Relaxed structures from a DFT study of an adlayer of Cp on Rh(111)

They can include metastable forms and reference structures, such as a clean host or a free molecule. Learned potentials proposed many of the starting structures, and made any amorphous part.

A slab (C20H20Rh100), relaxed in rev-vdW-DF2 with the first 50 atoms held:
140
Lattice="13.4753 0 0 -6.7377 11.67 0 0 0 25" pbc="T T F"
Rh 0 1.556 6
Rh 2.695 1.556 6
Rh 5.39 1.556 6
Rh 8.085 1.556 6
Rh 10.78 1.556 6
Rh -1.347 3.89 6
Rh 1.348 3.89 6
Rh 4.043 3.89 6
Rh 6.738 3.89 6
Rh 9.433 3.89 6
Rh -2.695 6.224 6
Rh 0 6.224 6
Rh 2.695 6.224 6
Rh 5.39 6.224 6
Rh 8.085 6.224 6
Rh -4.043 8.558 6
Rh -1.347 8.558 6
Rh 1.348 8.558 6
Rh 4.043 8.558 6
Rh 6.738 8.558 6
Rh -5.39 10.892 6
Rh -2.695 10.892 6
Rh 0 10.892 6
Rh 2.695 10.892 6
Rh 5.39 10.892 6
Rh 1.348 0.778 8.2
Rh 4.043 0.778 8.2
Rh 6.738 0.778 8.2
Rh 9.433 0.778 8.2
Rh 12.128 0.778 8.2
Rh 0 3.112 8.2
Rh 2.695 3.112 8.2
Rh 5.39 3.112 8.2
Rh 8.085 3.112 8.2
Rh 10.78 3.112 8.2
Rh -1.347 5.446 8.2
Rh 1.348 5.446 8.2
Rh 4.043 5.446 8.2
Rh 6.738 5.446 8.2
Rh 9.433 5.446 8.2
Rh -2.695 7.78 8.2
Rh 0 7.78 8.2
Rh 2.695 7.78 8.2
Rh 5.39 7.78 8.2
Rh 8.085 7.78 8.2
Rh -4.043 10.114 8.2
Rh -1.347 10.114 8.2
Rh 1.348 10.114 8.2
Rh 4.043 10.114 8.2
Rh 6.738 10.114 8.2
Rh 1.347 7.003 10.34
Rh 2.688 0.004 10.365
Rh 5.385 0.009 10.361
Rh 8.091 0.012 10.376
Rh 13.471 0.001 10.393
Rh -1.335 2.324 10.37
Rh 1.347 2.332 10.374
Rh 4.043 2.329 10.377
Rh 6.74 2.335 10.37
Rh 9.429 2.329 10.374
Rh -2.696 4.668 10.37
Rh 0.014 4.662 10.368
Rh 2.692 4.659 10.376
Rh 5.398 4.667 10.379
Rh 8.072 4.672 10.372
Rh -4.042 7.011 10.374
Rh -1.357 7.007 10.371
Rh 4.045 7.014 10.369
Rh 6.74 7.021 10.369
Rh -2.695 9.333 10.38
Rh -0.014 9.341 10.377
Rh 2.704 9.333 10.364
Rh 5.395 9.339 10.376
Rh 8.086 9.329 10.412
Rh 4.053 11.666 10.357
Rh 10.78 1.548 12.508
Rh -1.371 3.906 12.497
Rh 4.042 3.925 12.497
Rh 9.454 3.91 12.503
Rh 0.024 6.227 12.503
Rh 2.673 6.238 12.512
Rh 5.385 6.215 12.503
Rh 8.073 6.224 12.507
Rh 1.344 8.553 12.505
Rh -5.38 10.894 12.497
Rh -2.69 10.925 12.514
Rh 0.011 10.88 12.5
Rh 2.68 10.902 12.502
Rh 5.393 1.548 12.602
Rh 2.701 1.555 12.598
Rh -2.694 6.214 12.594
Rh 5.366 10.899 12.607
Rh -0.015 1.56 12.704
Rh 8.104 1.551 12.694
Rh 1.354 3.917 12.699
Rh 6.736 3.91 12.703
Rh -4.039 8.571 12.71
Rh -1.311 8.568 12.692
Rh 3.998 8.552 12.685
Rh 6.722 8.557 12.714
C 5.909 1.824 14.638
C 2.213 1.868 14.635
C -2.668 6.798 14.633
C 5.32 10.303 14.642
C 0.852 1.295 14.695
C 7.277 1.262 14.696
C 8.229 2.338 14.721
C -0.113 2.361 14.728
C 2.033 3.337 14.693
C 6.075 3.295 14.698
C 0.628 3.639 14.727
C 7.478 3.611 14.724
C -3.825 7.716 14.706
C -1.467 7.658 14.684
C 5.999 8.024 14.727
C 4.524 8.064 14.719
C -1.872 9.036 14.722
C -3.349 9.073 14.726
C 4.12 9.442 14.685
C 6.479 9.38 14.71
H -0.499 7.297 15.037
H 3.152 9.805 15.037
H 0.67 0.295 15.087
H 7.479 0.258 15.072
H -1.122 2.274 15.134
H 9.243 2.258 15.117
H 2.808 4.008 15.069
H 5.295 3.955 15.083
H 7.899 4.53 15.135
H 0.203 4.559 15.13
H 3.913 7.247 15.107
H 6.544 7.173 15.139
H 8.687 7.399 15.107
H 7.439 9.683 15.129
H -1.268 9.847 15.133
H -3.896 9.92 15.143
H 5.111 1.342 15.212
H 3.014 1.395 15.212
H -2.687 5.85 15.184
H 5.324 11.235 15.218

A slab (C20H20Rh100), relaxed in rev-vdW-DF2 with the first 50 atoms held:
140
Lattice="13.4753 0 0 -6.7377 11.67 0 0 0 25" pbc="T T F"
Rh 0 1.556 6
Rh 2.695 1.556 6
Rh 5.39 1.556 6
Rh 8.085 1.556 6
Rh 10.78 1.556 6
Rh -1.347 3.89 6
Rh 1.348 3.89 6
Rh 4.043 3.89 6
Rh 6.738 3.89 6
Rh 9.433 3.89 6
Rh -2.695 6.224 6
Rh 0 6.224 6
Rh 2.695 6.224 6
Rh 5.39 6.224 6
Rh 8.085 6.224 6
Rh -4.043 8.558 6
Rh -1.347 8.558 6
Rh 1.348 8.558 6
Rh 4.043 8.558 6
Rh 6.738 8.558 6
Rh -5.39 10.892 6
Rh -2.695 10.892 6
Rh 0 10.892 6
Rh 2.695 10.892 6
Rh 5.39 10.892 6
Rh 1.348 0.778 8.2
Rh 4.043 0.778 8.2
Rh 6.738 0.778 8.2
Rh 9.433 0.778 8.2
Rh 12.128 0.778 8.2
Rh 0 3.112 8.2
Rh 2.695 3.112 8.2
Rh 5.39 3.112 8.2
Rh 8.085 3.112 8.2
Rh 10.78 3.112 8.2
Rh -1.347 5.446 8.2
Rh 1.348 5.446 8.2
Rh 4.043 5.446 8.2
Rh 6.738 5.446 8.2
Rh 9.433 5.446 8.2
Rh -2.695 7.78 8.2
Rh 0 7.78 8.2
Rh 2.695 7.78 8.2
Rh 5.39 7.78 8.2
Rh 8.085 7.78 8.2
Rh -4.043 10.114 8.2
Rh -1.347 10.114 8.2
Rh 1.348 10.114 8.2
Rh 4.043 10.114 8.2
Rh 6.738 10.114 8.2
Rh 10.78 0 10.339
Rh 0.002 0.008 10.371
Rh 2.696 0.019 10.371
Rh 5.384 0.009 10.361
Rh 8.083 0.01 10.372
Rh -1.339 2.329 10.367
Rh 1.35 2.334 10.374
Rh 4.039 2.337 10.391
Rh 6.736 2.334 10.373
Rh 9.421 2.334 10.369
Rh -2.699 4.678 10.386
Rh 0.01 4.663 10.357
Rh 2.697 4.669 10.394
Rh 5.389 4.663 10.391
Rh 8.065 4.664 10.373
Rh -4.04 7.002 10.377
Rh -1.351 7.002 10.374
Rh 1.362 6.985 10.371
Rh 4.042 6.999 10.374
Rh 6.731 6.993 10.361
Rh -5.378 9.334 10.384
Rh -2.698 9.334 10.374
Rh 0.001 9.335 10.367
Rh 2.703 9.327 10.366
Rh 5.383 9.331 10.371
Rh 10.776 1.534 12.507
Rh -1.374 3.888 12.501
Rh 4.038 3.89 12.492
Rh 9.448 3.889 12.499
Rh 0.008 6.21 12.505
Rh 8.061 6.222 12.511
Rh 1.325 8.571 12.497
Rh 6.746 8.582 12.5
Rh -5.399 10.874 12.504
Rh -2.69 10.907 12.511
Rh 0.001 10.863 12.502
Rh 2.708 10.902 12.507
Rh 5.367 10.902 12.512
Rh 5.393 1.529 12.597
Rh 1.32 3.894 12.602
Rh 5.401 6.245 12.598
Rh -1.337 8.568 12.588
Rh -0.038 1.543 12.694
Rh 2.688 1.547 12.709
Rh 8.103 1.532 12.691
Rh 6.741 3.892 12.707
Rh -2.69 6.199 12.7
Rh 2.684 6.23 12.71
Rh -4.06 8.567 12.712
Rh 4.046 8.593 12.693
C 5.918 1.77 14.635
C 1.265 3.317 14.638
C 4.919 6.579 14.637
C -1.822 8.286 14.629
C 0.543 1.053 14.726
C 2.02 1.062 14.728
C 7.287 1.213 14.691
C 8.236 2.292 14.724
C 0.093 2.417 14.693
C 2.452 2.433 14.699
C 6.08 3.239 14.694
C 7.48 3.562 14.727
C 3.559 5.995 14.698
C -3.382 6.496 14.727
C -1.982 6.819 14.686
C 2.587 7.056 14.728
C -4.14 7.766 14.733
C 4.727 8.045 14.692
C 3.32 8.338 14.724
C -3.19 8.844 14.699
H -0.038 0.217 15.118
H 7.492 0.205 15.057
H 9.251 2.212 15.116
H -0.882 2.75 15.056
H 3.406 2.769 15.102
H 5.307 3.895 15.093
H 3.372 5.001 15.102
H -1.193 6.157 15.051
H 1.581 6.963 15.142
H 5.5 8.723 15.058
H 2.887 9.261 15.112
H -3.387 9.844 15.086
H 2.605 0.247 15.155
H 5.119 1.279 15.204
H 1.247 4.252 15.211
H 7.881 4.481 15.156
H 9.698 5.575 15.155
H 5.735 6.127 15.212
H 8.331 7.844 15.153
H -1.004 8.772 15.174

A slab (C20H20Rh100), relaxed in rev-vdW-DF2 with the first 50 atoms held:
140
Lattice="13.4753 0 0 -6.7377 11.67 0 0 0 25" pbc="T T F"
Rh 0 1.556 6
Rh 2.695 1.556 6
Rh 5.39 1.556 6
Rh 8.085 1.556 6
Rh 10.78 1.556 6
Rh -1.347 3.89 6
Rh 1.348 3.89 6
Rh 4.043 3.89 6
Rh 6.738 3.89 6
Rh 9.433 3.89 6
Rh -2.695 6.224 6
Rh 0 6.224 6
Rh 2.695 6.224 6
Rh 5.39 6.224 6
Rh 8.085 6.224 6
Rh -4.043 8.558 6
Rh -1.347 8.558 6
Rh 1.348 8.558 6
Rh 4.043 8.558 6
Rh 6.738 8.558 6
Rh -5.39 10.892 6
Rh -2.695 10.892 6
Rh 0 10.892 6
Rh 2.695 10.892 6
Rh 5.39 10.892 6
Rh 1.348 0.778 8.2
Rh 4.043 0.778 8.2
Rh 6.738 0.778 8.2
Rh 9.433 0.778 8.2
Rh 12.128 0.778 8.2
Rh 0 3.112 8.2
Rh 2.695 3.112 8.2
Rh 5.39 3.112 8.2
Rh 8.085 3.112 8.2
Rh 10.78 3.112 8.2
Rh -1.347 5.446 8.2
Rh 1.348 5.446 8.2
Rh 4.043 5.446 8.2
Rh 6.738 5.446 8.2
Rh 9.433 5.446 8.2
Rh -2.695 7.78 8.2
Rh 0 7.78 8.2
Rh 2.695 7.78 8.2
Rh 5.39 7.78 8.2
Rh 8.085 7.78 8.2
Rh -4.043 10.114 8.2
Rh -1.347 10.114 8.2
Rh 1.348 10.114 8.2
Rh 4.043 10.114 8.2
Rh 6.738 10.114 8.2
Rh 2.698 9.334 10.342
Rh 2.703 -0.001 10.39
Rh 5.389 0.001 10.372
Rh 10.797 0.002 10.377
Rh -1.346 2.343 10.36
Rh 1.354 2.337 10.367
Rh 4.046 2.337 10.392
Rh 6.728 2.329 10.357
Rh 9.425 2.342 10.377
Rh -0.001 4.662 10.376
Rh 2.697 4.665 10.373
Rh 5.379 4.66 10.372
Rh 8.09 4.66 10.37
Rh 10.777 4.669 10.371
Rh -4.029 7.001 10.368
Rh -1.356 6.999 10.383
Rh 1.35 6.99 10.369
Rh 4.029 6.996 10.37
Rh 6.737 7.01 10.387
Rh -0.004 9.345 10.368
Rh 5.399 9.338 10.374
Rh 8.08 9.34 10.373
Rh -2.701 9.354 10.372
Rh -6.735 11.668 10.379
Rh 1.339 11.666 10.372
Rh 2.668 1.547 12.498
Rh 10.772 1.535 12.504
Rh -0.009 1.579 12.515
Rh 8.096 1.561 12.505
Rh 6.736 3.877 12.51
Rh 5.407 6.222 12.499
Rh 8.065 6.226 12.502
Rh -0.003 6.258 12.495
Rh -1.35 8.547 12.503
Rh -4.032 8.554 12.504
Rh 1.364 8.571 12.506
Rh 4.011 8.559 12.507
Rh 2.692 10.886 12.506
Rh 5.414 1.563 12.596
Rh -1.354 3.876 12.594
Rh 1.336 3.878 12.596
Rh -5.399 10.895 12.591
Rh 4.049 3.891 12.704
Rh 9.411 3.876 12.7
Rh -2.692 6.236 12.706
Rh 2.681 6.248 12.693
Rh 6.736 8.533 12.697
Rh -2.699 10.893 12.701
Rh 0.027 10.881 12.691
Rh 5.363 10.904 12.707
C 5.48 0.987 14.635
C -1.859 4.134 14.633
C 1.822 4.182 14.632
C -5.901 10.614 14.633
C 4.278 0.128 14.69
C 6.635 0.065 14.693
C 3.194 3.635 14.697
C 10.245 3.581 14.695
C 4.138 4.719 14.729
C 9.3 4.664 14.727
C -2.013 5.604 14.695
C 1.973 5.652 14.683
C -3.413 5.93 14.729
C 3.372 5.983 14.723
C 6.007 8.83 14.718
C 7.408 9.146 14.687
C 5.255 10.104 14.726
C -2.059 10.417 14.725
C -0.581 10.38 14.722
C 6.209 11.178 14.701
H 7.613 0.377 15.064
H 3.324 0.494 15.069
H 12.75 0.512 15.081
H 3.394 2.644 15.1
H 10.039 2.576 15.07
H 8.288 4.591 15.127
H 5.148 4.65 15.138
H -1.229 6.259 15.08
H 1.186 6.312 15.052
H 3.762 6.91 15.141
H 5.606 7.909 15.141
H 8.188 8.486 15.069
H -0.016 9.532 15.111
H -2.659 9.608 15.146
H 4.246 10.184 15.133
H 5.517 1.924 15.202
H -1.064 3.644 15.205
H 1.027 3.694 15.204
H -3.817 6.849 15.156
H -5.099 11.083 15.211

A slab (C20H20Rh100), relaxed in rev-vdW-DF2 with the first 50 atoms held:
140
Lattice="13.4753 0 0 -6.7377 11.67 0 0 0 25" pbc="T T F"
Rh 0 1.556 6
Rh 2.695 1.556 6
Rh 5.39 1.556 6
Rh 8.085 1.556 6
Rh 10.78 1.556 6
Rh -1.347 3.89 6
Rh 1.348 3.89 6
Rh 4.043 3.89 6
Rh 6.738 3.89 6
Rh 9.433 3.89 6
Rh -2.695 6.224 6
Rh 0 6.224 6
Rh 2.695 6.224 6
Rh 5.39 6.224 6
Rh 8.085 6.224 6
Rh -4.043 8.558 6
Rh -1.347 8.558 6
Rh 1.348 8.558 6
Rh 4.043 8.558 6
Rh 6.738 8.558 6
Rh -5.39 10.892 6
Rh -2.695 10.892 6
Rh 0 10.892 6
Rh 2.695 10.892 6
Rh 5.39 10.892 6
Rh 1.348 0.778 8.2
Rh 4.043 0.778 8.2
Rh 6.738 0.778 8.2
Rh 9.433 0.778 8.2
Rh 12.128 0.778 8.2
Rh 0 3.112 8.2
Rh 2.695 3.112 8.2
Rh 5.39 3.112 8.2
Rh 8.085 3.112 8.2
Rh 10.78 3.112 8.2
Rh -1.347 5.446 8.2
Rh 1.348 5.446 8.2
Rh 4.043 5.446 8.2
Rh 6.738 5.446 8.2
Rh 9.433 5.446 8.2
Rh -2.695 7.78 8.2
Rh 0 7.78 8.2
Rh 2.695 7.78 8.2
Rh 5.39 7.78 8.2
Rh 8.085 7.78 8.2
Rh -4.043 10.114 8.2
Rh -1.347 10.114 8.2
Rh 1.348 10.114 8.2
Rh 4.043 10.114 8.2
Rh 6.738 10.114 8.2
Rh 6.736 2.333 10.34
Rh 4.037 7.004 10.347
Rh 0.003 0.002 10.376
Rh 10.791 0 10.384
Rh 1.348 2.338 10.376
Rh 4.031 2.334 10.373
Rh 9.435 2.344 10.37
Rh -1.343 2.351 10.371
Rh -2.691 4.669 10.375
Rh -0.001 4.661 10.411
Rh 2.692 4.657 10.377
Rh 5.378 4.665 10.372
Rh 8.093 4.665 10.363
Rh -4.033 6.998 10.357
Rh -1.353 7.002 10.392
Rh 1.335 7.001 10.364
Rh 6.744 7.014 10.378
Rh -5.391 9.34 10.378
Rh -2.685 9.326 10.373
Rh -0.004 9.335 10.37
Rh 2.689 9.334 10.36
Rh 5.4 9.344 10.372
Rh -4.04 11.669 10.381
Rh -1.341 11.663 10.371
Rh 1.34 11.667 10.372
Rh 10.766 1.541 12.505
Rh -0.015 1.567 12.504
Rh 5.415 1.559 12.504
Rh 8.063 1.567 12.512
Rh 6.731 3.885 12.504
Rh 0.01 6.226 12.496
Rh 5.394 6.221 12.504
Rh 8.057 6.226 12.5
Rh 2.704 6.259 12.509
Rh -4.035 8.544 12.506
Rh 4.02 8.543 12.508
Rh -2.717 10.905 12.496
Rh 2.701 10.914 12.499
Rh 2.699 1.553 12.589
Rh -2.721 6.228 12.604
Rh 1.362 8.563 12.597
Rh -5.386 10.89 12.591
Rh -1.366 3.887 12.716
Rh 1.349 3.903 12.71
Rh 4.078 3.903 12.687
Rh 9.387 3.883 12.687
Rh 6.731 8.529 12.695
Rh -1.357 8.559 12.708
Rh 0.006 10.918 12.7
Rh 5.371 10.905 12.708
C 2.736 2.138 14.63
C -2.768 5.647 14.64
C 0.894 8.879 14.633
C -5.872 10.564 14.631
C 3.931 3.005 14.681
C 1.574 3.051 14.703
C 9.915 3.406 14.722
C 11.39 3.37 14.728
C 2.043 4.411 14.721
C 3.519 4.381 14.717
C -1.607 4.727 14.708
C 9.509 4.784 14.684
C -0.461 8.29 14.695
C 5.988 8.822 14.72
C 7.397 9.101 14.691
C -1.437 9.346 14.734
C 5.269 10.114 14.724
C 0.699 10.345 14.693
C -0.71 10.632 14.732
C 6.252 11.163 14.696
H 4.901 2.65 15.035
H 8.54 5.145 15.035
H 12.818 0.497 15.086
H 9.308 2.589 15.114
H 0.614 2.732 15.11
H -0.647 5.032 15.126
H 4.121 5.196 15.12
H 1.493 5.255 15.14
H -0.633 7.287 15.084
H 5.548 7.909 15.123
H 8.163 8.418 15.065
H 4.267 10.22 15.143
H 1.47 11.024 15.062
H -1.143 11.549 15.135
H 2.729 1.2 15.196
H 11.937 2.529 15.155
H -2.763 6.58 15.215
H 1.716 8.415 15.192
H -2.442 9.248 15.151
H -5.048 11.012 15.196

A slab (C25H25Rh100), relaxed in rev-vdW-DF2 with the first 50 atoms held:
150
Lattice="13.4753 0 0 -6.7377 11.67 0 0 0 25" pbc="T T F"
Rh 0 1.556 6
Rh 2.695 1.556 6
Rh 5.39 1.556 6
Rh 8.085 1.556 6
Rh 10.78 1.556 6
Rh -1.347 3.89 6
Rh 1.348 3.89 6
Rh 4.043 3.89 6
Rh 6.738 3.89 6
Rh 9.433 3.89 6
Rh -2.695 6.224 6
Rh 0 6.224 6
Rh 2.695 6.224 6
Rh 5.39 6.224 6
Rh 8.085 6.224 6
Rh -4.043 8.558 6
Rh -1.347 8.558 6
Rh 1.348 8.558 6
Rh 4.043 8.558 6
Rh 6.738 8.558 6
Rh -5.39 10.892 6
Rh -2.695 10.892 6
Rh 0 10.892 6
Rh 2.695 10.892 6
Rh 5.39 10.892 6
Rh 1.348 0.778 8.2
Rh 4.043 0.778 8.2
Rh 6.738 0.778 8.2
Rh 9.433 0.778 8.2
Rh 12.128 0.778 8.2
Rh 0 3.112 8.2
Rh 2.695 3.112 8.2
Rh 5.39 3.112 8.2
Rh 8.085 3.112 8.2
Rh 10.78 3.112 8.2
Rh -1.347 5.446 8.2
Rh 1.348 5.446 8.2
Rh 4.043 5.446 8.2
Rh 6.738 5.446 8.2
Rh 9.433 5.446 8.2
Rh -2.695 7.78 8.2
Rh 0 7.78 8.2
Rh 2.695 7.78 8.2
Rh 5.39 7.78 8.2
Rh 8.085 7.78 8.2
Rh -4.043 10.114 8.2
Rh -1.347 10.114 8.2
Rh 1.348 10.114 8.2
Rh 4.043 10.114 8.2
Rh 6.738 10.114 8.2
Rh 8.072 0.009 10.384
Rh 10.793 0.006 10.396
Rh 1.364 2.323 10.368
Rh 4.04 2.34 10.371
Rh 6.753 2.34 10.351
Rh 9.443 2.333 10.368
Rh 12.125 2.332 10.378
Rh 0 4.673 10.371
Rh 2.7 4.676 10.361
Rh 5.392 4.678 10.371
Rh 8.105 4.665 10.359
Rh 10.776 4.667 10.373
Rh -4.035 7.01 10.351
Rh -1.342 7.006 10.368
Rh 1.336 6.995 10.404
Rh 4.043 6.997 10.373
Rh 6.727 6.997 10.382
Rh -5.385 9.344 10.369
Rh -2.679 9.348 10.398
Rh -0.019 9.349 10.398
Rh 2.685 9.342 10.356
Rh 5.393 9.338 10.36
Rh -4.042 11.667 10.428
Rh -1.357 11.667 10.363
Rh 6.738 11.657 10.379
Rh 0.033 1.579 12.505
Rh 5.42 1.619 12.477
Rh -1.321 3.874 12.494
Rh 1.348 3.861 12.503
Rh 6.76 3.932 12.48
Rh -2.722 6.234 12.547
Rh 8.091 6.243 12.498
Rh -4.051 8.555 12.493
Rh 1.351 8.602 12.508
Rh 4.005 8.581 12.498
Rh 6.746 8.551 12.539
Rh 2.671 10.87 12.508
Rh 8.098 1.586 12.575
Rh 4.053 3.923 12.565
Rh 2.751 1.587 12.657
Rh 10.789 1.558 12.67
Rh 9.438 3.927 12.715
Rh 0.001 6.191 12.684
Rh 2.679 6.234 12.67
Rh 5.407 6.258 12.708
Rh -1.336 8.538 12.698
Rh -5.414 10.904 12.695
Rh -2.713 10.857 12.707
Rh 5.356 10.883 12.693
Rh -0.009 10.966 12.652
C 5.374 1.486 14.529
C 5.995 0.134 14.591
C 3.896 1.325 14.582
C 8.554 1.863 14.612
C 4.09 4.459 14.608
C -2.33 6.472 14.588
C 6.748 9.028 14.584
C 9.891 1.242 14.65
C 10.883 2.283 14.703
C 8.765 3.317 14.692
C 10.172 3.565 14.732
C 2.867 5.277 14.653
C 5.223 5.397 14.687
C -1.023 5.79 14.652
C 3.237 6.666 14.7
C 4.703 6.729 14.721
C 0.008 6.78 14.737
C -2.046 7.904 14.658
C -0.62 8.104 14.724
C 5.527 9.856 14.662
C -5.603 9.958 14.652
C -1.843 10.88 14.75
C 5.911 11.232 14.739
C -6.1 11.307 14.723
C -3.075 11.578 14.754
H 10.024 0.219 15.007
H 5.861 2.349 14.991
H -0.883 4.762 14.99
H 1.921 4.858 14.998
H -2.812 8.571 15.048
H 4.561 9.488 15.011
H -4.646 9.599 15.023
H 3.249 2.033 15.111
H 11.891 2.198 15.11
H 8.018 3.993 15.11
H 6.191 5.114 15.105
H -3.215 6.119 15.122
H 2.64 7.479 15.114
H 6.86 8.08 15.116
H -0.102 8.967 15.142
H 0.177 11.606 15.148
H 12.053 0.321 15.232
H 1.153 0.498 15.151
H 7.77 1.435 15.232
H 4.136 3.556 15.213
H 10.611 4.419 15.224
H 0.953 6.612 15.238
H 5.202 7.553 15.206
H -1.711 9.947 15.265
H -3.941 11.211 15.275

A slab (C25H25Rh100), relaxed in rev-vdW-DF2 with the first 50 atoms held:
150
Lattice="13.4753 0 0 -6.7377 11.67 0 0 0 25" pbc="T T F"
Rh 0 1.556 6
Rh 2.695 1.556 6
Rh 5.39 1.556 6
Rh 8.085 1.556 6
Rh 10.78 1.556 6
Rh -1.347 3.89 6
Rh 1.348 3.89 6
Rh 4.043 3.89 6
Rh 6.738 3.89 6
Rh 9.433 3.89 6
Rh -2.695 6.224 6
Rh 0 6.224 6
Rh 2.695 6.224 6
Rh 5.39 6.224 6
Rh 8.085 6.224 6
Rh -4.043 8.558 6
Rh -1.347 8.558 6
Rh 1.348 8.558 6
Rh 4.043 8.558 6
Rh 6.738 8.558 6
Rh -5.39 10.892 6
Rh -2.695 10.892 6
Rh 0 10.892 6
Rh 2.695 10.892 6
Rh 5.39 10.892 6
Rh 1.348 0.778 8.2
Rh 4.043 0.778 8.2
Rh 6.738 0.778 8.2
Rh 9.433 0.778 8.2
Rh 12.128 0.778 8.2
Rh 0 3.112 8.2
Rh 2.695 3.112 8.2
Rh 5.39 3.112 8.2
Rh 8.085 3.112 8.2
Rh 10.78 3.112 8.2
Rh -1.347 5.446 8.2
Rh 1.348 5.446 8.2
Rh 4.043 5.446 8.2
Rh 6.738 5.446 8.2
Rh 9.433 5.446 8.2
Rh -2.695 7.78 8.2
Rh 0 7.78 8.2
Rh 2.695 7.78 8.2
Rh 5.39 7.78 8.2
Rh 8.085 7.78 8.2
Rh -4.043 10.114 8.2
Rh -1.347 10.114 8.2
Rh 1.348 10.114 8.2
Rh 4.043 10.114 8.2
Rh 6.738 10.114 8.2
Rh 2.694 0.015 10.355
Rh 5.404 0.007 10.37
Rh 8.081 0.004 10.363
Rh 10.787 0.006 10.361
Rh 13.463 0.011 10.376
Rh -1.338 2.341 10.361
Rh 1.343 2.349 10.405
Rh 4.058 2.327 10.383
Rh 6.744 2.337 10.374
Rh 9.432 2.333 10.373
Rh -2.688 4.673 10.352
Rh 0.019 4.675 10.4
Rh 2.695 4.664 10.379
Rh 5.381 4.663 10.386
Rh 8.079 4.682 10.371
Rh -1.343 7.003 10.366
Rh 1.342 6.983 10.4
Rh 4.041 6.987 10.385
Rh 6.731 7.004 10.367
Rh 9.416 6.995 10.373
Rh -2.692 9.332 10.361
Rh -0.016 9.322 10.39
Rh 2.693 9.328 10.353
Rh 5.4 9.346 10.392
Rh 8.08 9.333 10.369
Rh 2.713 1.533 12.512
Rh -1.355 3.894 12.492
Rh 6.76 3.897 12.495
Rh 9.448 3.902 12.498
Rh -2.721 6.205 12.522
Rh -4.046 8.599 12.494
Rh 1.375 8.568 12.51
Rh 4.006 8.574 12.506
Rh -5.358 10.91 12.498
Rh -2.714 10.904 12.5
Rh 2.696 10.862 12.489
Rh 8.136 1.567 12.642
Rh 10.788 1.578 12.554
Rh 4.063 3.869 12.619
Rh 2.723 6.217 12.642
Rh 5.386 6.254 12.577
Rh 6.745 8.586 12.649
Rh 0.019 10.884 12.575
Rh 5.435 1.543 12.72
Rh 0.004 1.561 12.685
Rh 1.328 3.909 12.726
Rh 8.081 6.215 12.73
Rh -0.031 6.263 12.714
Rh -1.373 8.599 12.654
Rh 5.38 10.893 12.697
C 8.096 0.664 14.626
C 11.22 1.33 14.605
C 3.335 3.109 14.639
C 2.939 5.455 14.647
C -2.401 6.402 14.57
C 5.761 6.691 14.609
C -2.376 7.87 14.618
C 6.041 8.129 14.63
C 0.185 11.451 14.606
C 5.744 0.661 14.706
C 0.057 0.805 14.707
C -0.892 1.885 14.662
C 6.196 2.026 14.727
C 7.666 2.029 14.685
C 1.903 3.329 14.727
C 3.98 4.394 14.65
C -1.015 5.962 14.658
C 7.058 6.003 14.698
C 8.089 6.994 14.745
C -0.152 7.112 14.739
C -1.014 8.302 14.724
C 7.465 8.322 14.686
C 6.04 11.222 14.727
C 4.645 11.531 14.679
C 1.677 4.732 14.752
H -3.212 8.495 14.933
H 9.05 0.31 14.997
H 3.781 2.186 14.994
H -0.715 2.893 15.036
H -0.821 4.967 15.049
H 5.284 8.821 14.996
H 4.796 0.309 15.12
H 1.064 0.836 15.122
H 8.262 2.853 15.084
H 4.969 4.535 15.07
H 7.168 4.996 15.105
H -3.149 5.785 15.069
H 7.98 9.206 15.066
H 3.876 10.852 15.053
H 10.426 1.839 15.16
H 1.253 2.623 15.22
H 5.66 2.837 15.206
H 3.066 6.374 15.233
H 4.934 6.366 15.229
H 0.841 7.146 15.186
H -0.739 9.221 15.227
H 6.451 10.348 15.214
H 0.254 10.537 15.198
H 0.843 5.158 15.278
H 9.016 6.851 15.28
